Relaxed structures from a DFT study of the gas-phase reaction HF + Si(OCH3)(OSiH3)3 → CH3OH + SiF(OSiH3)3; second reactant: a molecular model of a methoxy group, surface modeled: silica

They can include metastable forms and fragments. Learned potentials proposed many of the starting structures.

The products' complex (1 C, 1 F, 13 H, 4 O and 4 Si atoms, singlet), relaxed in ωB97X-D3(BJ):
23
pbc="F F F"
F -1.35 -1.504 0.653
H -2.105 0.633 0.676
C -1.997 2.541 0.186
H -2.85 2.571 -0.515
H -2.317 2.93 1.168
H -1.201 3.19 -0.205
O -1.453 1.233 0.292
Si 0.118 -1.327 0.043
O -0.008 -0.771 -1.458
Si -0.844 0.243 -2.445
H -2.305 0.155 -2.2
H -0.568 -0.207 -3.833
H -0.377 1.641 -2.301
O 0.803 -2.786 0.027
Si 2.147 -3.454 0.702
H 3.357 -2.699 0.289
H 2.242 -4.853 0.221
H 2.04 -3.44 2.183
O 0.981 -0.367 1.008
Si 1.316 1.217 1.3
H 0.441 1.761 2.366
H 1.207 2.031 0.066
H 2.722 1.261 1.776

The reactants' complex (1 C, 1 F, 13 H, 4 O and 4 Si atoms, singlet), relaxed in ωB97X-D3(BJ):
23
pbc="F F F"
F -0.683 -3.401 -0.336
H -0.626 -2.533 -0.726
C -0.816 -0.532 -2.5
H -1.651 0.186 -2.482
H -1.106 -1.41 -3.092
H 0.065 -0.058 -2.962
O -0.509 -0.971 -1.176
Si -0.039 0.077 0.001
O -1.15 1.25 0.108
Si -1.093 2.894 0.212
H -0.069 3.309 1.203
H -2.431 3.365 0.638
H -0.757 3.468 -1.116
O 0.111 -0.781 1.349
Si -0.766 -1.724 2.388
H -0.869 -0.984 3.672
H -0.049 -2.997 2.608
H -2.125 -1.948 1.843
O 1.381 0.759 -0.382
Si 2.948 0.547 0.09
H 3.793 1.367 -0.81
H 3.325 -0.883 -0.023
H 3.116 1.001 1.492
